Relaxed structures: amorphous Si79B21 oxynitride with 47% N

A learned potential made each cell by melting and quenching, and DFT then relaxed it at 0 K.

A cell of the glass, with its volume free (B8N28O32Si31), relaxed in r2SCAN+rVV10:
99
Lattice="10.6575 0 0 0 10.6575 0 0 0 10.6575" pbc="T T T"
N 2.785 4.112 0.317
Si 9.479 2.268 0.389
O 5.453 8.62 0.496
Si 9.709 9.807 0.737
N 10.386 0.828 0.761
O 8.066 9.925 0.781
N 6.002 0.614 0.879
B 7.559 0.634 0.921
Si 5.282 2.09 1.226
B 4.549 6.324 1.184
O 3.699 1.7 1.541
O 8.841 3.25 1.524
Si 1.599 3.967 1.477
Si 5.595 9.8 1.575
B 0.717 1.29 1.717
O 5.352 5.365 1.72
N 0.905 2.651 1.972
O 1.285 5.435 2.059
N 3.685 7.056 2.074
B 3.16 8.399 2.084
O 10.042 9.239 2.218
N 7.936 1.169 2.348
N 3.911 9.662 2.262
N 1.771 8.285 2.355
N 1.491 0.322 2.499
B 8.293 2.533 2.535
O 5.722 2.968 2.532
Si 3.119 0.609 2.586
Si 2.103 6.66 2.744
Si 0.777 9.495 2.949
Si 5.371 4.454 3.066
N 6.201 9.821 3.247
Si 7.487 0.245 3.704
O 8.189 3.18 3.718
O 3.91 4.407 3.839
Si 4.65 9.85 3.943
O 3.894 0.662 4.057
O 6.385 5.031 4.162
O 8.688 10.038 4.336
N 2.166 6.494 4.388
O 0.587 9.453 4.551
B 7.877 2.602 4.882
N 7.061 1.359 5.014
Si 3.379 5.421 5.006
O 4.222 8.898 5.122
O 7.728 6.979 5.224
Si 6.365 6.038 5.44
Si 9.927 9.994 5.362
N 4.65 6.533 5.53
B 3.82 7.744 5.773
O 8.632 3.139 5.918
O 10.412 6.481 5.9
N 10.255 0.9 6.012
Si 1.403 6.543 5.952
N 2.238 4.95 6.202
Si 8.997 7.309 6.279
Si 6.458 0.828 6.576
N 2.55 7.808 6.617
N 9.552 8.885 6.555
Si 9.059 1.875 6.8
O 6.607 5.183 6.801
O 6.558 9.843 6.796
O 4.999 1.53 6.904
N 2.058 2.113 7.253
O 3.386 10.349 7.291
Si 0.709 0.976 7.372
Si 2.094 3.907 7.519
Si 3.561 1.244 7.635
N 7.618 1.481 7.615
N 8.05 7.207 7.767
Si 2.461 9.103 7.813
Si 7.277 8.797 7.953
N 0.967 10.059 8.005
O 8.872 4.651 8.068
Si 7.504 5.568 8.122
O 0.723 4.435 8.187
O 0.341 7.557 8.228
O 9.981 1.645 8.255
Si 10.161 9.051 8.327
N 3.369 4.328 8.622
O 5.894 8.314 8.697
N 8.521 9.785 8.696
Si 8.357 0.781 8.946
Si 10.078 4.587 9.125
O 3.62 1.626 9.246
O 3.327 8.669 9.186
N 6.786 5.127 9.547
Si 3.721 3.146 9.833
Si 0.309 7.202 9.835
Si 4.734 8.034 9.784
Si 3.018 5.516 9.911
O 10.231 3.335 10.108
B 6.156 4.146 10.069
O 10.011 5.91 10.069
O 1.785 6.536 10.062
N 10.387 8.748 10.216
N 8.084 1.519 10.398
N 4.375 6.457 10.372
N 5.302 3.158 10.526

A cell of the glass, with its volume free (B8N28O32Si31), relaxed in r2SCAN+rVV10:
99
Lattice="10.5727 0 0 0 10.5727 0 0 0 10.5727" pbc="T T T"
Si 6.26 5.605 0.122
O 4.692 5.349 0.415
O 4.546 1.202 0.513
O 2.196 5.067 0.535
N 8.982 7.54 0.462
Si 8.785 0.396 0.612
Si 10.039 8.846 0.561
N 7.075 0.65 0.73
N 10.032 1.574 0.769
Si 0.691 4.704 0.949
Si 2.796 8.687 0.922
Si 3.159 0.543 0.996
O 8.19 3.192 1.113
N 0.991 8.384 1.064
N 7.328 5.585 1.519
O 2.237 1.743 1.553
Si 8.676 6.588 1.826
N 9.171 9.794 1.935
Si 0.677 1.868 1.951
O 3.451 9.826 1.986
B 6.545 0.21 2.056
N 10.472 5.978 2.228
N 0.537 3.553 2.266
Si 7.552 4.057 2.28
N 2.666 7.307 2.399
O 6.791 9.445 2.422
Si 0.98 7.51 2.523
B 8.019 8.929 2.493
N 6.124 3.406 2.82
O 5.92 0.904 3.032
B 3.418 6.318 2.966
N 8.369 7.665 3.13
O 0.456 0.781 3.173
B 5.63 2.178 3.446
O 8.71 4.31 3.435
Si 10.327 4.547 3.406
Si 10.099 10.067 3.433
N 3.998 5.326 3.533
N 0.103 8.447 3.768
Si 5.146 4.251 3.98
B 9.453 7.632 4.121
N 4.786 2.606 4.539
O 8.903 10.506 4.48
O 2.495 2.916 4.958
N 0.416 4.697 4.954
O 6.198 4.909 5.029
O 9.431 6.72 5.121
B 3.691 2.468 5.456
O 7.781 8.59 5.776
Si 1.366 3.604 5.898
O 1.741 0.23 5.966
Si 8.323 10.129 5.975
Si 10.418 5.871 6.105
O 4.615 10.232 6.155
O 0.327 2.415 6.381
Si 6.329 4.784 6.621
Si 3.218 0.269 6.695
O 1.022 6.889 6.66
O 7.031 0.183 6.751
Si 0.504 0.891 6.872
N 3.649 1.935 6.884
O 7.157 6.131 6.965
N 9.68 10.418 6.99
N 2.171 4.585 7.069
Si 7.244 7.716 7.065
O 7.289 3.603 7.205
N 4.79 4.346 7.281
O 10.004 5 7.426
Si 5.712 9.943 7.365
B 3.495 4.972 7.511
N 5.709 8.233 7.58
Si 1.648 6.05 7.947
O 3.029 9.891 7.991
Si 4.432 2.84 8.134
N 8.504 8.151 8.215
O 1.045 0.918 8.419
Si 9.682 9.383 8.381
N 3.259 5.978 8.61
O 0.677 8.914 8.619
Si 7.128 3.161 8.754
N 5.818 2.076 8.86
B 10.029 5.287 8.953
Si 1.755 10.111 8.965
O 0.567 6.201 9.141
N 5.612 10.039 9.146
O 8.71 5.697 9.246
O 8.497 2.433 9.262
O 3.538 3.428 9.417
Si 5.313 8.303 9.365
Si 8.183 7.166 9.572
O 6.649 4.376 9.712
N 6.489 7.133 9.937
Si 3.425 4.966 10.04
N 9.428 9.956 9.98
Si 5.788 0.866 10.093
N 10.361 4.21 10.167
O 4.01 8.109 10.423
N 2.32 10.156 10.49
Si 9.337 2.947 10.57

A cell of the glass, with its volume free (B9N29O32Si31), relaxed in r2SCAN+rVV10:
101
Lattice="10.6922 0 0 0 10.6922 0 0 0 10.6922" pbc="T T T"
Si 3.341 1.558 0.11
O 7.925 9.58 0.154
O 3.796 10.679 0.161
Si 9.228 10.522 0.341
N 0.506 6.402 0.421
N 3.41 7.065 0.379
O 8.871 1.413 0.582
Si 9.635 5.724 0.774
O 5.564 9.338 0.841
N 5.192 4.831 0.947
N 9.368 4.037 1.146
O 5.93 6.937 1.275
O 3.347 2.154 1.58
B 6.095 5.537 1.729
O 9.949 10.01 1.694
Si 0.541 7.262 1.946
Si 2.927 7.723 1.946
N 1.488 8.731 1.868
O 1.249 0.972 1.984
Si 5.697 8.37 2.077
N 0.928 3.735 2.274
N 9.555 6.816 2.279
Si 0.733 10.195 2.39
B 10.205 3.802 2.47
Si 2.062 2.399 2.588
N 1.965 6.452 2.593
N 7.143 5.515 2.7
O 4.228 8.229 2.772
N 7.041 8.464 3.085
Si 1.934 4.847 3.159
Si 8.033 7.014 3.163
N 3.222 3.816 3.301
N 5.692 0.067 3.818
N 9.747 3.972 3.97
N 0.634 10.272 4.089
O 1.742 1.925 4.16
Si 6.892 5.16 4.334
B 5.165 1.108 4.359
Si 6.552 9.469 4.444
B 0.892 0.973 4.554
O 5.461 4.588 4.564
Si 4.117 3.686 4.673
N 1.272 5.16 4.702
N 7.693 6.62 4.832
O 4.638 2.142 4.921
B 10.599 4.99 4.88
O 7.891 9.994 5.23
Si 8.989 3.133 5.314
O 5.514 8.61 5.377
O 3.278 6.919 5.525
O 7.771 4.34 5.608
O 0.321 1.005 5.812
N 8.044 1.819 5.796
Si 0.649 10.072 5.816
Si 2.424 5.556 5.927
B 8.149 0.379 6.035
O 3.424 4.266 6.025
N 10.035 5.828 5.984
Si 8.37 5.897 6.19
O 2.232 9.904 6.151
Si 4.509 7.708 6.267
O 10.051 3.308 6.538
O 5.384 6.511 6.889
O 10.429 9.317 6.926
B 0.153 6.133 7.15
N 1.503 5.69 7.317
N 8.393 0.25 7.472
O 3.966 8.635 7.493
Si 3.101 9.998 7.517
O 4.054 0.628 7.642
Si 7.922 1.866 7.695
N 7.791 6.003 7.758
O 6.337 2.03 7.929
O 0.606 1.621 8.116
Si 10.393 2.946 8.09
O 10.297 6.789 8.232
Si 9.407 9.768 8.165
Si 6.154 6.253 8.283
B 1.576 4.9 8.562
N 8.319 8.536 8.607
Si 5.203 1.162 8.693
O 2.008 10.06 8.705
O 0.415 4.16 8.825
Si 8.794 6.911 8.806
N 8.873 2.741 8.869
Si 1.004 0.531 9.24
N 5.406 5.114 9.25
N 5.834 10.409 9.447
N 2.574 4.989 9.514
N 6.025 7.516 9.491
Si 6.944 9.011 9.607
N 10.219 10.389 9.599
N 4.574 2.307 9.863
O 1.829 1.488 10.237
Si 5.5 3.755 10.305
O 8.635 6.227 10.289
Si 5.004 6.354 10.526
O 6.994 3.168 10.62
Si 2.102 6.074 10.581
B 5.024 10.179 10.617
Si 8.575 2.892 10.663

A cell of the glass, with its volume free (B8N28O32Si31), relaxed in r2SCAN+rVV10:
99
Lattice="10.6094 0 0 0 10.6094 0 0 0 10.6094" pbc="T T T"
N 6.997 0.139 0.104
O 2.87 6.277 0.071
N 0.386 2.322 0.201
Si 8.69 7.224 0.548
O 7.17 6.618 0.589
Si 5.557 6.725 0.636
O 8.344 4.175 0.659
Si 8.349 9.931 0.72
Si 5.62 0.87 0.775
Si 3.331 4.937 0.834
O 9.551 0.347 0.969
B 10.38 1.394 1.117
N 2.881 1.748 1.215
O 5.199 8.138 1.301
Si 3.871 9.115 1.276
O 6.078 2.259 1.541
Si 1.482 2.637 1.5
N 4.832 5.517 1.647
N 4.519 0.021 1.763
N 1.924 4.3 1.768
O 9.228 6.361 1.899
O 8.13 8.721 1.853
Si 8.71 4.828 2.099
B 3.441 0.889 2.209
N 0.359 1.738 2.452
O 2.843 8.64 2.561
O 8.348 2.19 2.888
Si 6.812 2.673 2.894
O 7.101 4.42 2.869
B 1.6 8.59 2.924
Si 0.996 4.943 3.041
N 10.002 4.226 3.098
Si 5.668 5.573 3.158
N 0.343 8.508 3.235
Si 9.846 2.485 3.432
Si 7.379 8.62 3.359
O 2.936 0.849 3.499
N 6.628 6.95 3.606
N 6.707 10.076 3.585
N 1.768 5.793 4.136
N 5.938 2.224 4.252
N 4.68 4.886 4.356
N 8.703 8.039 4.416
B 10.111 8.519 4.353
Si 6.152 0.491 4.737
Si 7.837 6.658 4.828
O 9.976 1.985 4.947
Si 3.203 5.754 4.954
Si 3.344 0.967 5.073
Si 5.036 3.402 5.211
O 4.674 0.118 5.396
N 3.526 2.665 5.458
O 3.718 7.269 5.452
O 0.015 9.073 5.531
N 7.999 5.415 5.797
O 7.227 0.541 5.963
B 2.192 2.557 5.984
N 1.981 1.067 6.152
N 1.096 3.493 6.217
Si 10.181 2.659 6.398
O 5.973 3.654 6.52
N 3.02 5.279 6.662
Si 7.47 4.249 6.877
N 8.636 2.993 7.017
Si 3.857 6.741 7.013
Si 10.225 9.328 7.032
B 7.504 0.082 7.173
O 5.43 6.39 7.165
Si 1.564 4.743 7.289
O 0.392 5.868 7.446
N 8.691 9.928 7.522
Si 1.456 0.787 7.759
O 9.765 7.893 7.85
N 10.544 1.781 7.908
O 0.897 9.869 7.861
O 3.228 7.545 8.227
O 6.646 0.232 8.256
B 9.017 2.421 8.36
O 7.152 7.718 8.389
N 7.323 4.91 8.541
Si 6.327 6.316 8.489
Si 8.422 8.627 8.617
O 1.472 4.16 8.834
Si 10.563 6.702 8.753
N 2.239 1.682 8.989
O 9.612 3.574 9.124
Si 0.742 2.735 9.204
O 8.215 1.697 9.256
B 7.251 0.748 9.371
O 1.039 7.526 9.536
Si 8.586 4.704 9.716
O 5.246 6.431 9.693
Si 2.642 7.675 9.77
N 9.417 6.177 9.88
O 4.872 1.416 10.023
Si 3.417 2.082 10.18
N 8.851 8.713 10.241
O 3.62 3.724 10.385
N 3.075 9.072 10.473

A cell of the glass, with its volume free (B8N28O32Si31), relaxed in r2SCAN+rVV10:
99
Lattice="10.4805 0 0 0 10.4805 0 0 0 10.4805" pbc="T T T"
O 6.995 7.158 0.033
O 7.392 2.055 0.092
N 4.96 8.828 0.196
Si 5.216 0.062 0.34
B 3.781 2.485 0.437
N 10.191 10.033 0.431
Si 0.422 1 0.462
O 2.63 7.746 0.481
O 0.621 5.891 0.696
Si 6.07 7.96 1.139
N 9.902 2.344 1.204
N 3.308 5.213 1.161
Si 8.229 2.224 1.513
O 1.617 1.422 1.584
O 3.95 2.864 1.729
Si 3.413 6.955 1.677
N 5.823 0.384 1.901
Si 1.533 5.339 1.905
O 7.604 3.649 2.14
B 3.913 4.165 2.09
O 4.979 7.115 2.071
N 7.187 8.796 2.164
B 7.131 10.261 2.218
N 8.165 0.755 2.542
Si 0.588 2.364 2.461
O 8.106 6.364 2.478
N 2.093 6.735 2.73
N 1.202 3.98 2.884
Si 7.822 4.899 3.175
Si 8.161 7.882 3.224
O 4.317 4.506 3.32
Si 5.403 0.697 3.582
O 3.859 0.176 3.817
Si 9.26 0.266 3.813
N 9.443 8.996 3.756
N 0.104 1.464 3.893
O 5.672 2.295 3.862
O 9.143 4.469 4.001
Si 5.363 3.785 4.385
N 6.589 4.998 4.424
Si 1.974 6.978 4.378
Si 1.614 4.154 4.576
O 2.956 8.196 4.696
N 6.274 10.224 4.654
O 2.479 5.509 4.872
O 0.458 7.135 4.891
N 8.03 7.309 4.89
Si 3.255 9.752 5.021
N 2.365 2.669 5.055
Si 9.59 8.003 5.211
Si 1.181 1.387 5.26
O 1.823 10.39 5.343
N 8.629 0.339 5.459
O 5.529 7.54 5.491
B 7.294 10.306 5.537
Si 9.292 4.187 5.575
Si 6.699 6.364 5.555
N 0.446 4.27 5.795
O 4.776 3.583 5.886
O 8.562 2.855 6.097
Si 3.319 3.142 6.408
O 4.179 9.716 6.364
O 8.618 5.306 6.525
Si 5.474 8.766 6.557
Si 9.11 1.435 6.68
N 0.348 1.464 6.789
O 9.733 8.334 6.803
O 6.967 9.596 6.871
O 2.754 4.52 7.13
N 6.322 5.888 7.247
Si 1.137 4.728 7.312
N 3.041 1.931 7.603
O 0.519 6.169 7.569
Si 7.78 5.31 7.932
N 8.223 1.157 8.149
Si 1.301 2.03 8.111
Si 9.983 7.318 8.069
N 5.28 8.016 8.143
B 5.413 6.559 8.195
O 5.745 2.373 8.413
O 0.76 3.57 8.39
Si 7.532 10.093 8.508
O 7.833 3.896 8.709
N 8.566 6.579 8.749
Si 4.203 2.095 8.855
Si 7.292 2.393 8.972
O 4.869 5.809 9.238
N 5.996 10.25 9.206
O 2.282 5.921 9.275
B 5.345 8.926 9.266
N 0.306 8.028 9.403
N 8.451 8.947 9.374
O 1.117 1.298 9.497
B 7.949 7.556 9.598
N 3.63 3.415 9.808
Si 3.55 5.075 9.837
B 9.89 9.102 9.98
Si 1.4 7.003 10.167
N 4.072 1.202 10.331

A cell of the glass, with its volume free (B9N29O32Si31), relaxed in r2SCAN+rVV10:
101
Lattice="10.7916 0 0 0 10.7916 0 0 0 10.7916" pbc="T T T"
B 0.709 2.292 0.03
O 10.708 1.11 0.104
N 5.55 2.144 0.062
B 3.623 10.139 0.126
Si 9.106 1.024 0.32
Si 4.931 8.064 0.29
N 8.539 2.668 0.444
N 4.883 9.688 0.409
N 2.018 2.298 0.501
Si 7.698 7.237 0.594
N 2.361 9.436 0.595
N 10.592 8.913 1.431
Si 5.255 3.04 1.484
O 5.135 4.665 1.549
O 7.296 6.039 1.626
O 7.952 8.49 1.648
O 8.842 0.131 1.705
O 4.903 7.292 1.794
Si 1.383 9.447 1.923
Si 2.407 2.713 1.995
Si 5.787 5.994 2.211
Si 9.17 9.408 2.216
N 3.996 2.411 2.497
O 6.424 2.554 2.563
O 1.438 0.035 2.901
N 1.504 3.739 2.913
O 5.29 0.038 3.121
O 1.939 8.558 3.263
Si 5.309 1.673 3.358
B 0.308 3.81 3.378
N 5.914 6.421 3.936
N 9.921 3.552 4.04
N 9.378 8.927 4.005
O 7.974 5.227 4.165
Si 2.014 9.926 4.193
B 7.226 6.225 4.563
Si 5.125 7.751 4.584
B 8.447 8.181 4.592
Si 5.043 10.624 4.734
B 10.348 2.454 4.78
O 3.43 10.384 4.801
B 8.706 4.187 4.884
N 5.554 1.451 5.075
O 7.864 3.044 5.116
N 5.857 9.187 5.223
O 0.016 6.894 5.376
N 7.711 7.427 5.427
O 3.772 7.557 5.392
N 0.171 1.573 5.455
Si 10.628 8.484 5.465
N 0.959 9.735 5.526
O 1.151 4.862 5.849
Si 6.693 2.406 5.988
O 2.857 3.107 6.038
O 9.261 4.778 6.086
Si 10.598 5.592 6.425
Si 0.663 0.412 6.502
B 1.766 3.853 6.473
Si 6.831 8.548 6.595
O 5.872 3.671 6.657
O 9.903 8.448 6.925
O 7.394 1.377 7.038
Si 3.999 7.838 7.042
N 2.135 0.741 7.355
N 5.684 7.58 7.417
O 3.777 9.392 7.392
Si 2.742 2.344 7.526
O 10.249 0.111 7.563
N 7.735 9.605 7.63
O 3.064 6.687 7.675
N 1.414 3.397 7.807
Si 9.455 9.568 7.99
Si 5.427 3.739 8.219
N 10.565 5.62 8.218
Si 7.205 0.351 8.288
O 7.778 6.293 8.273
Si 2.785 10.317 8.349
N 4.143 2.598 8.477
O 5.653 0.436 8.662
N 5.074 5.31 8.844
Si 6.25 6.625 8.772
O 1.781 9.123 8.808
O 6.806 3.227 8.944
Si 0.851 4.415 9.031
Si 9.121 5.916 9.141
Si 3.492 5.982 9.124
O 9.847 9.281 9.532
Si 4.632 1.351 9.578
O 2.261 5.069 9.604
N 3.354 0.272 9.772
N 7.98 0.787 9.758
O 8.683 4.607 9.948
N 3.63 7.361 10.122
Si 7.18 2.307 10.227
N 0.016 3.488 10.243
Si 2.189 8.283 10.161
N 6.366 7.41 10.308
O 0.883 7.37 10.368
B 9.395 3.599 10.514
N 9.128 7.001 10.515
Si 10.312 8.184 10.668
